Relaxed structures: RaPdBr6

In RaPdBr6, every Pd atom was replaced by Ni or Pt. Each began in the structure of RaPdBr6, and the atoms and the lattice relaxed within its symmetry.

RaPdBr6 (R-3m), relaxed in SOGGA (VASP):
{"group": "R-3m", "cell": {"a": 9.947, "c": 8.194}, "sites": [["Br", "18h", 0.0991, 0.5495, 0.342], ["Pd", "3b", 0, 0, 0.5], ["Ra", "3a", 0, 0, 0]]}

RaPdBr6 (R-3m), relaxed in optB86b-vdW (VASP):
{"group": "R-3m", "cell": {"a": 10.002, "c": 8.37}, "sites": [["Br", "18h", 0.0978, 0.5489, 0.3411], ["Pd", "3b", 0, 0, 0.5], ["Ra", "3a", 0, 0, 0]]}

RaPdBr6 (R-3m), relaxed in PBE0-1/3 (VASP):
{"group": "R-3m", "cell": {"a": 10.407, "c": 8.334}, "sites": [["Br", "18h", 0.1111, 0.2222, 0.6724], ["Pd", "3b", 0, 0, 0.5], ["Ra", "3a", 0, 0, 0]]}

RaPdBr6 (R-3m), relaxed in HSE06 (our DFT code):
{"group": "R-3m", "cell": {"a": 10.494, "c": 8.333}, "sites": [["Br", "18h", 0.1109, 0.2217, 0.6731], ["Pd", "3b", 0, 0, 0.5], ["Ra", "3a", 0, 0, 0]]}

RaNiBr6 (R-3m), relaxed in PBEsol (our DFT code):
{"group": "R-3m", "cell": {"a": 9.782, "c": 8.103}, "sites": [["Br", "18h", 0.101, 0.5505, 0.3359], ["Ni", "3b", 0, 0, 0.5], ["Ra", "3a", 0, 0, 0]]}

RaNiBr6 (R-3m), relaxed in SOGGA (VASP):
{"group": "R-3m", "cell": {"a": 9.724, "c": 8.045}, "sites": [["Br", "18h", 0.0998, 0.5499, 0.336], ["Ni", "3b", 0, 0, 0.5], ["Ra", "3a", 0, 0, 0]]}

RaNiBr6 (R-3m), relaxed in optB86b-vdW (VASP):
{"group": "R-3m", "cell": {"a": 9.807, "c": 8.233}, "sites": [["Br", "18h", 0.0994, 0.5497, 0.3354], ["Ni", "3b", 0, 0, 0.5], ["Ra", "3a", 0, 0, 0]]}

RaNiBr6 (R-3m), relaxed in HSE06 (our DFT code):
{"group": "R-3m", "cell": {"a": 10.262, "c": 8.253}, "sites": [["Br", "18h", 0.1098, 0.2197, 0.6668], ["Ni", "3b", 0, 0, 0.5], ["Ra", "3a", 0, 0, 0]]}

RaPtBr6 (R-3m), relaxed in SOGGA (VASP):
{"group": "R-3m", "cell": {"a": 10.006, "c": 8.283}, "sites": [["Br", "18h", 0.1021, 0.5511, 0.341], ["Pt", "3b", 0, 0, 0.5], ["Ra", "3a", 0, 0, 0]]}

RaPtBr6 (R-3m), relaxed in optB86b-vdW (VASP):
{"group": "R-3m", "cell": {"a": 10.024, "c": 8.463}, "sites": [["Br", "18h", 0.1, 0.55, 0.3401], ["Pt", "3b", 0, 0, 0.5], ["Ra", "3a", 0, 0, 0]]}

RaPtBr6 (R-3m), relaxed in PBE0-1/3 (VASP):
{"group": "R-3m", "cell": {"a": 10.505, "c": 8.358}, "sites": [["Br", "18h", 0.11, 0.22, 0.6723], ["Pt", "3b", 0, 0, 0.5], ["Ra", "3a", 0, 0, 0]]}

RaNiBr6 (R-3m), held on the lattice of RaPdBr6, relaxed in r2SCAN (our DFT code):
{"group": "R-3m", "cell": {"a": 10.196, "c": 8.439}, "sites": [["Br", "18h", 0.1101, 0.5551, 0.333], ["Ni", "3b", 0, 0, 0.5], ["Ra", "3a", 0, 0, 0]]}

RaNiBr6 (R-3m), held on the lattice of RaPdBr6, relaxed in PBEsol (our DFT code):
{"group": "R-3m", "cell": {"a": 10.003, "c": 8.248}, "sites": [["Br", "18h", 0.1066, 0.5533, 0.3356], ["Ni", "3b", 0, 0, 0.5], ["Ra", "3a", 0, 0, 0]]}

RaNiBr6 (R-3m), held on the lattice of RaPdBr6, relaxed in SOGGA (VASP):
{"group": "R-3m", "cell": {"a": 9.942, "c": 8.202}, "sites": [["Br", "18h", 0.1056, 0.5528, 0.3357], ["Ni", "3b", 0, 0, 0.5], ["Ra", "3a", 0, 0, 0]]}

RaNiBr6 (R-3m), held on the lattice of RaPdBr6, relaxed in optB86b-vdW (VASP):
{"group": "R-3m", "cell": {"a": 9.997, "c": 8.381}, "sites": [["Br", "18h", 0.1038, 0.5519, 0.3351], ["Ni", "3b", 0, 0, 0.5], ["Ra", "3a", 0, 0, 0]]}

RaNiBr6 (R-3m), held on the lattice of RaPdBr6, relaxed in HSE06 (our DFT code):
{"group": "R-3m", "cell": {"a": 10.497, "c": 8.334}, "sites": [["Br", "18h", 0.1073, 0.2146, 0.6666], ["Ni", "3b", 0, 0, 0.5], ["Ra", "3a", 0, 0, 0]]}
